Relaxed point defects in La2MoO6 (I41/acd)

Each is one defect in a periodic cell, named by the atoms that it adds and removes. Nearby atoms may have rearranged, and its site needn't be the most stable one. Unless it was free, the lattice is the bulk crystal's, which may come from another functional.

One interstitial O atom (La32Mo16O97, charge -1, atomic moments summing to 0.8 μB), loosely relaxed in r2SCAN:
145
Lattice="0 11.6004 0 11.6004 0 0 -2.9001 -2.9001 -16.0574" pbc="T T T"
O 1.457 -2.887 -16.026
O 4.351 -0.073 -16.01
O 7.254 2.905 -16.024
O -1.452 5.744 -15.989
O 1.44 5.829 -16.047
La 8.719 -1.473 -14.868
La 0.006 1.421 -14.873
La 5.813 7.221 -14.865
La 2.889 -1.478 -14.811
La 5.794 1.42 -14.816
La 2.919 4.284 -14.817
La 8.674 4.324 -14.776
La 0.016 7.224 -14.784
O 5.107 3.539 -13.68
O 0.93 -0.555 -13.315
O -1.825 0.376 -13.27
O 4.06 6.235 -13.257
O 6.851 -0.529 -13.2
O 1.467 2.568 -13.187
O -1.033 3.356 -13.248
O 0.985 5.278 -13.238
O 7.627 8.313 -13.195
O -1.027 9.179 -13.171
O 4.88 9.154 -13.239
O 3.649 0.954 -13.095
O 6.691 5.462 -13.107
O -2.005 6.371 -13.081
O 2.102 8.093 -13.134
O 7.84 2.32 -13.042
O 3.587 3.791 -12.293
Mo 0.196 4.096 -12.191
Mo 5.939 -1.583 -12.097
Mo -0.087 -1.355 -12.101
Mo 5.452 4.597 -12.135
Mo 8.852 1.317 -12.023
Mo 3.103 7.179 -12.001
Mo 8.614 7.355 -12.007
Mo 2.66 1.767 -11.89
O 4.954 -0.568 -11.061
O 1.707 0.499 -11.058
O 6.299 3.553 -11.021
O -0.701 5.033 -10.988
O 0.881 9.272 -10.996
O -1.075 -0.37 -10.94
O 7.796 0.432 -10.896
O -1.835 2.368 -10.91
O 1.24 3.213 -10.861
O 4.687 5.731 -10.88
O 2.004 6.304 -10.929
O -1.931 8.257 -10.893
O 3.924 8.328 -10.912
O 6.887 9.07 -10.868
O 7.781 6.303 -10.847
O 3.714 2.107 -10.467
La 8.738 -1.453 -9.254
La 2.936 -1.412 -9.335
La 0.049 1.461 -9.267
La 5.814 1.453 -9.313
La 2.975 4.338 -9.276
La 8.757 4.361 -9.325
La 0.054 7.244 -9.342
La 5.845 7.263 -9.239
O 1.471 0 -8.051
O 4.354 -0.004 -8.073
O -1.385 2.923 -8.051
O 7.339 2.912 -8.128
O -1.442 5.8 -8.111
O 1.449 5.812 -8.076
O 1.524 8.708 -8.124
O 4.403 8.73 -8.051
O -1.44 -0.003 -8.023
O 7.244 0.003 -8.038
O 1.535 2.912 -7.986
O 4.37 5.8 -7.994
O 7.282 5.794 -8.023
O -1.353 8.68 -8.04
O 7.339 8.711 -7.982
O 4.462 2.899 -7.949
La 2.95 1.452 -6.803
La 8.73 1.458 -6.84
La 0.045 4.36 -6.827
La 5.857 4.354 -6.796
La 8.755 7.241 -6.813
La 2.928 7.257 -6.841
La 0.048 10.142 -6.828
La 5.829 10.16 -6.808
O 1.976 -0.517 -5.154
O 7.755 -0.46 -5.17
O 4.88 0.454 -5.159
O 10.647 0.454 -5.17
O 0.977 2.408 -5.153
O 6.818 2.411 -5.181
O 9.721 3.337 -5.176
O 1.933 5.348 -5.193
O -0.923 6.272 -5.167
O 4.831 6.275 -5.162
O 1.013 8.23 -5.181
O 6.768 8.224 -5.159
O 3.905 9.13 -5.156
O 9.688 9.178 -5.164
O 3.871 3.393 -5.132
O 7.799 5.286 -5.148
Mo -0.006 1.442 -4.032
Mo 5.867 1.42 -4.039
Mo 8.75 4.296 -4.028
Mo 2.895 4.382 -4.034
Mo 0.059 7.238 -4.042
Mo 5.78 7.269 -4.031
Mo 2.924 10.096 -4.023
Mo 8.724 10.16 -4.036
O 3.886 -0.519 -2.901
O 9.71 -0.489 -2.9
O 6.824 0.447 -2.895
O 0.977 0.476 -2.909
O 4.876 2.372 -2.922
O 10.616 2.411 -2.896
O 7.751 3.344 -2.896
O 1.935 3.396 -2.909
O 3.884 5.332 -2.899
O 9.711 5.282 -2.902
O 1.024 6.262 -2.908
O 6.768 6.291 -2.936
O 4.815 8.229 -2.87
O 10.672 8.189 -2.916
O 1.932 9.146 -2.882
O 7.755 9.183 -2.913
La 2.916 1.414 -1.263
La 5.807 4.317 -1.274
La 8.704 7.211 -1.252
La 8.703 1.428 -1.232
La 0.001 4.336 -1.247
La 2.907 7.24 -1.21
La 0.023 10.113 -1.239
La 5.804 10.112 -1.228
O 10.175 0.009 -0.054
O 1.447 2.824 -0.087
O 4.364 2.889 -0.059
O 7.268 5.689 -0.12
O 4.365 5.798 -0.057
O 7.254 8.624 -0.064
O 10.154 2.915 -0.022
O 1.427 5.761 -0.016
O 10.17 8.692 -0.025
O 1.482 11.524 -0.021
O 7.241 11.549 -0.023

One interstitial O atom (La32Mo16O97, charge -3, atomic moments summing to 0.9 μB), loosely relaxed in r2SCAN:
145
Lattice="0 11.6004 0 11.6004 0 0 -2.9001 -2.9001 -16.0574" pbc="T T T"
O 7.253 0.043 -16.051
O -1.464 2.854 -16.055
O 4.337 8.665 -16.051
O 1.454 -2.878 -16.008
O 4.363 -0.046 -15.975
O -1.462 5.739 -15.972
O 1.434 5.841 -16.042
La 8.707 -1.474 -14.855
La 0.017 1.437 -14.855
La 2.912 -1.47 -14.764
La 2.957 4.319 -14.77
La 0.004 7.225 -14.757
La 5.814 7.2 -14.78
La 5.842 1.532 -14.75
La 8.592 4.312 -14.74
O 6.006 4.033 -13.967
O 0.961 -0.518 -13.279
O -1.735 0.288 -13.25
O 3.996 6.177 -13.302
O -0.953 9.193 -13.272
O 6.85 -0.465 -13.197
O 1.568 2.539 -13.206
O -1.014 3.31 -13.199
O 0.965 5.266 -13.231
O 7.594 8.538 -13.219
O 4.865 9.186 -13.236
O 3.773 0.798 -13.122
O 7.948 2.191 -13.069
O -2.194 6.385 -13.125
O 2.124 8.01 -13.104
O 6.654 6.164 -12.663
O 3.871 3.562 -12.578
Mo 5.522 4.613 -12.227
Mo 5.991 -1.609 -12.133
Mo -0.135 -1.318 -12.145
Mo 0.15 4.143 -12.137
Mo 8.921 1.225 -11.982
Mo 2.82 1.801 -12.006
Mo 8.358 7.308 -12.022
Mo 3.093 7.065 -11.929
O 1.838 0.585 -11.076
O 9.542 8.31 -11.071
O 5.034 -0.628 -11.022
O 6.434 3.68 -11.043
O -0.811 5.109 -11.013
O 0.808 9.325 -11.012
O -1.115 -0.325 -10.931
O 7.804 0.388 -10.882
O -1.858 2.351 -10.878
O 1.162 3.275 -10.862
O 4.474 5.722 -10.893
O 1.866 6.287 -10.889
O 3.844 8.309 -10.889
O 6.849 8.969 -10.869
O 3.787 2.185 -10.504
O 7.948 6.339 -10.529
La 2.929 -1.428 -9.379
La -0.024 7.211 -9.384
La 8.709 -1.52 -9.293
La 0.064 1.442 -9.295
La 5.798 1.443 -9.327
La 2.974 4.347 -9.332
La 8.704 4.348 -9.33
La 5.798 7.173 -9.313
O 1.487 8.696 -8.161
O 1.458 -0.019 -8.07
O 4.337 -0.024 -8.087
O 7.227 -0.034 -8.053
O -1.378 2.877 -8.051
O 7.314 2.869 -8.117
O 1.407 5.805 -8.08
O 10.13 5.77 -8.087
O -1.396 8.648 -8.077
O 4.383 8.694 -8.065
O -1.451 -0.045 -8.047
O 1.524 2.889 -7.997
O 4.328 5.769 -7.985
O 7.308 8.672 -7.989
O 4.444 2.879 -7.949
O 7.218 5.755 -7.95
La 8.723 1.422 -6.866
La 2.892 7.25 -6.876
La 0.03 10.112 -6.868
La 2.94 1.441 -6.828
La 0.031 4.339 -6.847
La 5.822 4.322 -6.777
La 8.71 7.206 -6.823
La 5.811 10.118 -6.841
O 1.945 -0.514 -5.166
O 7.758 -0.486 -5.173
O 10.634 0.429 -5.19
O 4.882 0.46 -5.162
O 0.956 2.38 -5.152
O 6.829 2.41 -5.162
O 9.679 3.338 -5.181
O 1.951 5.327 -5.191
O -0.921 6.277 -5.168
O 1.004 8.242 -5.19
O 3.868 9.138 -5.165
O 9.699 9.157 -5.18
O 3.89 3.367 -5.128
O 7.749 5.289 -5.122
O 4.814 6.24 -5.139
O 6.748 8.187 -5.145
Mo -0.017 1.404 -4.037
Mo 5.857 1.423 -4.031
Mo 8.711 4.283 -4.023
Mo 2.922 4.377 -4.033
Mo 5.779 7.225 -4.011
Mo 0.042 7.258 -4.045
Mo 2.889 10.097 -4.032
Mo 8.742 10.146 -4.045
O 3.866 -0.526 -2.914
O 9.717 -0.49 -2.911
O 6.811 0.443 -2.895
O 0.981 0.455 -2.91
O 4.871 2.371 -2.901
O 10.613 2.384 -2.908
O 7.732 3.334 -2.865
O 1.948 3.391 -2.928
O 3.891 5.322 -2.875
O 9.691 5.27 -2.926
O 1.008 6.277 -2.921
O 6.767 6.271 -2.881
O 4.814 8.214 -2.886
O 10.648 8.195 -2.909
O 1.908 9.14 -2.884
O 7.768 9.177 -2.925
La 0.014 4.329 -1.255
La 2.927 1.412 -1.237
La 8.693 1.446 -1.184
La 5.824 4.322 -1.218
La 2.895 7.249 -1.175
La 8.709 7.228 -1.204
La 0.021 10.115 -1.218
La 5.802 10.132 -1.205
O 10.171 0.015 -0.059
O 1.467 2.831 -0.089
O 10.204 5.787 -0.078
O 7.241 8.653 -0.091
O 4.373 2.899 -0.035
O 7.266 5.719 -0.02
O 4.37 5.813 -0.044
O 10.174 8.713 -0.008
O 1.479 11.525 -0.03

One interstitial La atom (La33Mo16O96, charge +3), loosely relaxed in r2SCAN:
145
Lattice="0 11.6004 0 11.6004 0 0 -2.9001 -2.9001 -16.0574" pbc="T T T"
O 7.255 -2.859 -16.003
O -1.457 -0.046 -15.997
O 7.265 0.019 -16.015
O -1.465 8.676 -16.016
La 2.906 4.348 -15.205
La 2.898 -1.448 -14.957
La 8.704 4.348 -14.952
La -0.003 1.441 -14.88
La 5.805 1.444 -14.89
La -0.005 7.254 -14.887
La 5.808 7.257 -14.878
La 8.7 -1.455 -14.76
O 3.938 0.262 -13.276
O -1.189 3.332 -13.265
O 6.987 5.362 -13.262
O 1.866 8.433 -13.277
O -0.806 -2.334 -13.15
O 1.177 -0.365 -13.168
O 7.575 2.64 -13.156
O -1.782 6.066 -13.153
O 4.617 9.058 -13.164
O 6.605 -0.575 -13.147
O -2.041 0.669 -13.136
O 2.102 2.276 -13.084
O 4.956 3.513 -13.119
O 0.842 5.169 -13.104
O 3.709 6.422 -13.091
O 7.836 8.041 -13.134
Mo 0.252 -1.464 -12.055
Mo 5.546 -1.442 -12.05
Mo 6.191 4.306 -12.068
Mo -0.387 4.368 -12.052
Mo 2.926 1.062 -12.033
Mo 8.682 1.708 -12.032
La 2.903 4.351 -12.047
Mo 8.725 7.007 -12.031
Mo 2.892 7.643 -12.041
O -0.788 -0.579 -10.956
O 3.728 2.291 -10.982
O 0.831 3.548 -11.001
O 4.984 5.134 -11.014
O 2.092 6.414 -10.989
O 6.591 9.281 -10.95
O 4.618 -0.335 -10.932
O 7.82 0.642 -10.94
O -1.812 2.63 -10.923
O 7.631 6.085 -10.918
O 9.599 8.068 -10.941
O 1.189 9.04 -10.934
O 1.886 0.264 -10.823
O 6.997 3.307 -10.815
O -1.177 5.388 -10.81
O 3.926 8.442 -10.821
La 8.706 -1.449 -9.329
La -0.006 1.444 -9.211
La 5.809 1.446 -9.201
La -0.001 7.257 -9.203
La 5.811 7.254 -9.21
La 2.904 -1.453 -9.136
La 8.7 4.353 -9.131
La 2.901 4.345 -8.891
O 7.232 -0.014 -8.073
O 10.111 -0.004 -8.084
O -1.424 8.716 -8.071
O 7.299 8.707 -8.089
O 1.4 0.023 -7.959
O 4.339 0.004 -7.964
O -1.405 2.879 -7.968
O 7.208 5.825 -7.96
O 1.469 8.694 -7.964
O 4.409 8.675 -7.952
O 1.469 2.894 -7.919
O 4.387 2.885 -7.936
O 7.265 2.886 -7.949
O 1.417 5.811 -7.941
O 4.334 5.801 -7.93
O 10.138 5.82 -7.95
La 8.702 1.421 -6.771
La 8.706 7.287 -6.766
La 5.838 10.15 -6.77
La -0.027 10.152 -6.77
La 2.902 1.396 -6.687
La 5.848 4.349 -6.687
La -0.049 4.353 -6.689
La 2.904 7.296 -6.69
O 7.75 -0.458 -5.16
O 10.613 0.458 -5.157
O 6.784 8.24 -5.186
O 9.69 9.194 -5.161
O 1.903 -0.472 -5.135
O 4.849 0.453 -5.141
O 0.958 2.41 -5.093
O 6.776 2.421 -5.137
O 3.849 3.354 -5.132
O 9.678 3.352 -5.137
O 1.909 5.307 -5.133
O 7.754 5.323 -5.139
O 4.848 6.292 -5.122
O 10.613 6.294 -5.132
O 0.972 8.235 -5.143
O 3.865 9.193 -5.14
Mo -0.027 1.422 -4
Mo 5.812 1.436 -4.017
Mo 2.871 4.322 -4.005
Mo 8.714 4.339 -4.012
Mo -0.006 7.266 -4.016
Mo 5.828 7.28 -4.025
Mo 2.885 10.156 -4.013
Mo 8.73 10.178 -4.029
O 3.856 -0.463 -2.896
O 9.694 -0.461 -2.873
O 0.956 0.462 -2.868
O 6.8 0.472 -2.892
O 4.828 2.396 -2.89
O 10.608 2.402 -2.87
O 7.729 3.374 -2.894
O 3.859 5.303 -2.911
O 9.696 5.302 -2.886
O 0.959 6.285 -2.89
O 6.796 6.302 -2.899
O 4.843 8.242 -2.898
O 10.624 8.248 -2.893
O 1.915 9.179 -2.887
O 7.742 9.193 -2.935
O 1.911 3.367 -2.843
La 2.863 1.446 -1.26
La 8.731 1.449 -1.26
La 0.001 4.313 -1.26
La 5.802 4.303 -1.345
La 2.856 7.248 -1.343
La 8.755 7.25 -1.341
La -0.001 10.179 -1.257
La 5.799 10.199 -1.34
O 4.332 0.014 -0.081
O 4.327 2.944 -0.071
O 7.266 2.885 -0.082
O 1.477 5.744 -0.078
O 4.348 5.817 -0.104
O 7.266 5.762 -0.097
O 10.149 5.812 -0.066
O 1.459 8.682 -0.067
O 4.339 8.735 -0.091
O 7.258 8.683 -0.111
O 10.129 8.751 -0.069
O 7.273 11.556 -0.062

One interstitial La atom (La33Mo16O96, charge +2, atomic moments summing to 0.9 μB), relaxed in r2SCAN:
145
Lattice="0 11.6004 0 11.6004 0 0 -2.9001 -2.9001 -16.0574" pbc="T T T"
O 7.254 -2.86 -15.993
O -1.456 -0.046 -15.988
O 7.262 0.02 -16.005
O -1.462 8.676 -16.007
La 2.906 4.35 -15.197
La 2.898 -1.45 -14.936
La 5.792 1.45 -14.871
La 0.002 1.453 -14.863
La 8.706 4.347 -14.935
La 0.008 7.248 -14.868
La 5.8 7.244 -14.86
La 8.7 -1.453 -14.75
O 3.956 0.274 -13.282
O -1.173 3.316 -13.277
O 6.971 5.376 -13.273
O 1.847 8.42 -13.284
O 1.173 -0.373 -13.173
O 7.583 2.636 -13.165
O -1.789 6.068 -13.162
O 4.621 9.066 -13.169
O -0.814 -2.335 -13.148
O 6.612 -0.575 -13.145
O -2.043 0.662 -13.133
O 2.102 2.281 -13.108
O 4.947 3.514 -13.143
O 0.849 5.169 -13.131
O 3.708 6.415 -13.116
O 7.839 8.046 -13.131
Mo 0.252 -1.466 -12.055
Mo 6.186 4.305 -12.069
Mo -0.383 4.371 -12.054
Mo 5.547 -1.441 -12.05
Mo 2.926 1.067 -12.033
Mo 8.679 1.707 -12.032
La 2.902 4.353 -12.046
Mo 8.728 7.006 -12.031
Mo 2.891 7.637 -12.039
O -0.795 -0.58 -10.958
O 3.727 2.299 -10.958
O 0.836 3.551 -10.976
O 4.979 5.134 -10.989
O 2.092 6.406 -10.961
O 6.599 9.282 -10.953
O 4.622 -0.343 -10.923
O 7.818 0.634 -10.941
O -1.82 2.626 -10.918
O 7.637 6.09 -10.913
O 9.599 8.076 -10.942
O 1.184 9.046 -10.926
O 1.87 0.279 -10.813
O 6.985 3.287 -10.808
O -1.166 5.409 -10.803
O 3.943 8.426 -10.81
La 8.705 -1.449 -9.337
La 2.902 -1.454 -9.156
La 0.006 1.451 -9.229
La 5.801 1.457 -9.219
La 8.7 4.352 -9.152
La 0.005 7.245 -9.221
La 5.799 7.247 -9.226
La 2.901 4.346 -8.9
O 7.23 -0.012 -8.082
O 10.112 -0.003 -8.094
O -1.423 8.714 -8.08
O 7.298 8.706 -8.098
O 1.399 0.022 -7.961
O 4.337 0.003 -7.97
O -1.406 2.879 -7.976
O 7.267 2.886 -7.951
O 7.209 5.823 -7.966
O 10.135 5.818 -7.952
O 1.47 8.694 -7.968
O 4.409 8.676 -7.953
O 1.47 2.89 -7.916
O 4.391 2.885 -7.932
O 1.414 5.812 -7.935
O 4.333 5.803 -7.926
La 8.703 1.419 -6.784
La 8.705 7.288 -6.781
La -0.029 10.153 -6.784
La 5.839 10.151 -6.783
La 2.902 1.394 -6.695
La -0.051 4.349 -6.7
La 5.851 4.351 -6.695
La 2.905 7.298 -6.697
O 7.752 -0.456 -5.163
O 10.613 0.457 -5.157
O 6.784 8.24 -5.191
O 9.691 9.196 -5.164
O 1.902 -0.471 -5.133
O 4.851 0.453 -5.141
O 0.957 2.41 -5.087
O 6.777 2.422 -5.137
O 9.679 3.349 -5.137
O 3.847 3.352 -5.128
O 1.906 5.305 -5.131
O 7.757 5.321 -5.141
O 4.849 6.293 -5.12
O 10.613 6.295 -5.133
O 0.972 8.236 -5.144
O 3.864 9.195 -5.139
Mo -0.029 1.419 -3.997
Mo 5.814 1.436 -4.017
Mo 2.868 4.32 -4.004
Mo 8.715 4.337 -4.013
Mo -0.006 7.268 -4.018
Mo 5.83 7.282 -4.027
Mo 2.884 10.158 -4.011
Mo 8.733 10.181 -4.032
O 3.856 -0.462 -2.896
O 9.696 -0.461 -2.872
O 0.956 0.462 -2.864
O 6.803 0.473 -2.893
O 4.83 2.395 -2.889
O 10.607 2.4 -2.866
O 7.729 3.373 -2.894
O 3.858 5.303 -2.912
O 9.698 5.3 -2.887
O 0.957 6.287 -2.89
O 6.799 6.303 -2.902
O 4.846 8.244 -2.9
O 10.623 8.25 -2.896
O 1.915 9.179 -2.886
O 7.743 9.195 -2.942
O 1.911 3.368 -2.838
La 5.8 4.301 -1.336
La 2.854 7.248 -1.334
La 8.758 7.25 -1.335
La 5.802 10.202 -1.334
La 2.864 1.448 -1.247
La 8.733 1.447 -1.246
La -0.001 4.312 -1.245
La 0 10.181 -1.243
O 4.335 0.017 -0.08
O 4.328 2.943 -0.063
O 7.264 2.882 -0.081
O 1.475 5.743 -0.078
O 4.346 5.818 -0.106
O 7.267 5.759 -0.102
O 10.148 5.814 -0.06
O 1.459 8.682 -0.062
O 4.339 8.739 -0.097
O 7.262 8.682 -0.117
O 10.131 8.751 -0.068
O 7.273 11.556 -0.055

One interstitial Mo atom (La32Mo17O96, charge +6), loosely relaxed in r2SCAN:
145
Lattice="0 11.6004 0 11.6004 0 0 -2.9001 -2.9001 -16.0574" pbc="T T T"
O -1.468 2.808 -16.01
O 1.531 2.936 -15.962
O -1.599 5.752 -16.023
O 7.262 8.58 -15.992
O 4.314 8.667 -16.034
O 7.27 0.033 -15.912
O 4.36 0.068 -15.946
O 4.534 3.075 -15.911
O 1.467 5.846 -15.9
Mo 5.799 4.358 -15.678
O 7.135 3.024 -15.628
O 4.452 5.678 -15.595
La 8.782 -1.481 -14.805
La 2.812 -1.424 -14.824
La 0.021 1.346 -14.824
La -0.013 7.323 -14.797
La -2.584 4.219 -14.594
La 5.699 7.567 -14.597
La 5.822 1.202 -14.531
La 2.644 4.369 -14.529
O 6.664 5.209 -14.109
O 4.984 3.534 -13.251
O 4.638 -2.373 -13.202
O 0.961 -0.504 -13.214
O -1.838 0.36 -13.219
O -0.918 3.18 -13.196
O -1.867 6.311 -13.237
O 1.832 8.283 -13.233
O 7.776 8.267 -13.218
O 3.837 0.417 -13.107
O 1.865 2.375 -13.112
O 7.892 2.372 -13.063
O 6.679 -0.587 -13.022
O 0.873 5.225 -13.011
O 3.87 6.443 -13.032
O -1.044 9.099 -13.006
Mo 8.636 7.164 -12.162
Mo 5.947 4.491 -12.074
Mo 0.011 -1.447 -12.021
Mo 2.824 1.371 -11.984
Mo 8.922 1.391 -12.007
Mo 2.865 7.472 -12.002
Mo 5.616 -1.504 -11.938
Mo -0.054 4.162 -11.936
O 7.396 5.931 -11.585
O 3.825 2.383 -10.956
O 6.708 3.369 -11.002
O -1.08 5.205 -10.952
O 4.836 5.232 -10.982
O -0.967 -0.49 -10.89
O 7.888 0.505 -10.901
O -1.717 2.432 -10.893
O 1.987 6.432 -10.891
O 3.893 8.452 -10.891
O 6.659 9.074 -10.948
O 0.975 9.165 -10.909
O 4.803 -0.439 -10.784
O 1.86 0.401 -10.848
O 1.001 3.34 -10.78
O 9.371 7.907 -10.751
La 8.699 -1.448 -9.263
La 8.746 4.288 -9.256
La 0.014 7.236 -9.26
La 5.75 7.298 -9.256
La 2.88 -1.408 -9.17
La 0.041 1.412 -9.169
La 5.76 1.443 -9.233
La 2.885 4.306 -9.233
O 7.205 -0.019 -8.094
O 7.265 2.905 -8.088
O 1.411 5.77 -8.067
O 4.34 5.793 -8.107
O 7.239 5.802 -8.14
O 10.125 -0.04 -8.027
O -1.412 2.905 -8.023
O 4.379 2.906 -7.973
O 10.13 5.772 -8.023
O -1.428 8.685 -7.996
O 1.45 8.692 -8.045
O 4.394 8.716 -8.021
O 7.257 8.698 -8.015
O 1.424 -0.002 -7.872
O 4.321 0.023 -7.913
O 1.5 2.89 -7.916
La 8.694 1.439 -6.87
La 2.915 7.24 -6.873
La 8.691 7.229 -6.933
La 0.015 4.335 -6.785
La 5.8 4.364 -6.849
La 0.002 10.125 -6.762
La 5.812 10.179 -6.786
La 2.916 1.462 -6.657
O 7.688 -0.26 -5.238
O 4.689 6.242 -5.204
O 1.267 8.257 -5.194
O 2.201 -0.64 -5.087
O 10.439 0.315 -5.112
O 5.055 0.75 -5.095
O 0.81 2.26 -5.062
O 6.998 2.71 -5.122
O 9.72 3.172 -5.135
O 3.682 3.585 -5.071
O 1.741 5.535 -5.13
O 4.138 8.966 -5.091
O 7.932 5.337 -4.999
O 10.681 6.445 -4.987
O 6.798 8.042 -4.92
O 9.473 9.24 -4.884
Mo 0.439 7.163 -4.076
Mo -0.198 1.344 -3.961
Mo 6.054 1.633 -3.965
Mo 8.645 4.028 -4.025
Mo 5.501 7.254 -3.992
Mo 3.098 9.957 -3.968
Mo 8.67 10.554 -3.981
Mo 2.79 4.585 -3.945
La 8.786 7.318 -3.342
O -0.519 8.195 -3.005
O 0.904 0.407 -2.928
O 6.964 0.518 -2.883
O 4.951 2.488 -2.884
O 1.916 3.481 -2.881
O 9.595 5.045 -2.88
O 6.564 6.316 -2.884
O 7.717 9.515 -2.886
O 4.03 11.046 -2.925
O 9.755 -0.258 -2.766
O 10.569 2.407 -2.774
O 7.63 3.196 -2.764
O 3.914 5.457 -2.842
O 1.229 6.149 -2.776
O 2.031 9.117 -2.8
O 4.693 8.274 -2.729
La 2.918 1.446 -1.381
La 0.074 10.193 -1.329
La 8.707 1.473 -1.159
La 0.021 4.293 -1.222
La 5.806 4.357 -1.231
La 2.916 7.246 -1.164
La 5.758 10.166 -1.211
O 9.385 7.997 -1.059
O 4.328 0.035 -0.078
O 1.449 2.82 -0.089
O 4.347 2.931 -0.103
O 1.469 11.562 -0.061

One interstitial Mo atom (La32Mo17O96, charge +5, atomic moments summing to 0.9 μB), loosely relaxed in r2SCAN:
145
Lattice="0 11.6004 0 11.6004 0 0 -2.9001 -2.9001 -16.0574" pbc="T T T"
O 4.355 0.069 -15.957
O -1.437 2.8 -15.989
O 1.529 2.934 -15.976
O -1.613 5.744 -16.032
O 7.251 8.579 -16.001
O 4.3 8.7 -16.013
O 7.274 0.013 -15.939
O 4.557 3.099 -15.907
O 1.426 5.848 -15.924
O 7.206 2.974 -15.689
Mo 5.852 4.424 -15.694
O 4.378 5.75 -15.649
La 8.762 -1.495 -14.809
La 2.817 -1.409 -14.804
La 0.034 1.352 -14.803
La -0.034 7.304 -14.789
La 5.838 1.262 -14.588
La -2.625 4.193 -14.598
La 2.694 4.389 -14.579
La 5.666 7.532 -14.605
O 6.633 5.179 -13.97
O 4.683 -2.364 -13.172
O 0.94 -0.526 -13.21
O -1.849 0.351 -13.193
O -0.912 3.227 -13.165
O 4.925 3.489 -13.169
O -1.89 6.28 -13.234
O 7.744 8.244 -13.225
O 1.819 8.276 -13.2
O 6.729 -0.553 -13.075
O 3.856 0.447 -13.114
O 7.858 2.336 -13.074
O 1.888 2.391 -13.12
O 0.908 5.272 -13.054
O 3.829 6.411 -13.043
O -1.061 9.087 -13.009
Mo 5.93 4.481 -12.09
Mo 8.632 7.165 -12.148
Mo -0.011 -1.467 -12.017
Mo 5.686 -1.467 -11.968
Mo 8.856 1.349 -11.997
Mo 2.85 1.398 -11.988
Mo -0.017 4.227 -11.96
Mo 2.818 7.403 -11.988
O 7.423 5.957 -11.521
O 6.74 3.39 -11.002
O 4.861 5.279 -10.975
O -0.978 -0.507 -10.879
O 1.873 0.409 -10.874
O 7.828 0.445 -10.885
O -1.794 2.381 -10.887
O 3.828 2.386 -10.914
O -1.05 5.22 -10.932
O 1.924 6.368 -10.87
O 3.84 8.37 -10.881
O 6.675 9.099 -10.938
O 0.946 9.152 -10.89
O 4.818 -0.44 -10.818
O 1.004 3.349 -10.812
O 9.391 7.927 -10.753
La 8.703 -1.461 -9.255
La 5.775 1.447 -9.256
La 2.898 4.313 -9.251
La 8.736 4.291 -9.275
La 5.763 7.286 -9.282
La 2.88 -1.419 -9.21
La 0.038 1.409 -9.206
La 0.003 7.23 -9.248
O 7.208 -0.02 -8.089
O 7.272 2.904 -8.081
O 1.414 5.766 -8.052
O 4.35 5.79 -8.102
O 7.24 5.8 -8.12
O 4.321 0.018 -7.953
O 10.137 -0.043 -8.026
O -1.403 2.901 -8.049
O 1.506 2.883 -7.952
O 4.387 2.901 -7.978
O 10.122 5.766 -8.017
O -1.423 8.681 -7.965
O 1.458 8.695 -8.046
O 4.398 8.714 -8.044
O 7.264 8.69 -8.014
O 1.426 -0.008 -7.904
La 8.703 1.44 -6.873
La 2.926 7.236 -6.874
La 8.686 7.22 -6.91
La 0.02 4.319 -6.798
La 5.799 4.355 -6.846
La 0.019 10.131 -6.768
La 5.808 10.179 -6.805
La 2.92 1.457 -6.693
O 7.68 -0.247 -5.245
O 9.72 3.183 -5.171
O 4.697 6.253 -5.197
O 1.295 8.225 -5.201
O 2.186 -0.64 -5.09
O 10.477 0.334 -5.114
O 5.026 0.703 -5.117
O 0.835 2.293 -5.09
O 6.972 2.673 -5.118
O 3.719 3.56 -5.084
O 1.757 5.501 -5.119
O 4.149 8.988 -5.098
O 7.936 5.338 -4.958
O 10.677 6.436 -5.005
O 6.81 8.06 -4.934
O 9.431 9.234 -4.838
Mo 0.433 7.145 -4.087
Mo -0.174 1.38 -3.982
Mo 6.029 1.593 -3.988
Mo 8.699 4.049 -4.006
Mo 2.809 4.54 -3.952
Mo 5.513 7.282 -4.001
Mo 3.102 9.972 -3.967
Mo 8.611 10.545 -3.956
La 8.793 7.334 -3.276
O -0.519 8.206 -3.047
O 0.893 0.436 -2.926
O 6.961 0.506 -2.887
O 4.965 2.473 -2.893
O 1.924 3.45 -2.884
O 9.654 5.087 -2.892
O 6.564 6.346 -2.889
O 7.666 9.489 -2.867
O 4.02 11.06 -2.916
O 9.713 -0.271 -2.771
O 10.554 2.43 -2.807
O 7.677 3.231 -2.76
O 3.902 5.423 -2.837
O 1.199 6.152 -2.766
O 2.032 9.137 -2.804
O 4.679 8.281 -2.739
La 2.919 1.45 -1.343
La 0.058 10.184 -1.324
La 8.703 1.468 -1.153
La 0.017 4.307 -1.188
La 5.819 4.375 -1.209
La 2.902 7.24 -1.164
La 5.758 10.156 -1.167
O 9.503 8.161 -0.981
O 1.457 2.821 -0.061
O 4.356 2.936 -0.088
O 1.46 11.554 -0.064
O 4.318 0.039 -0.041
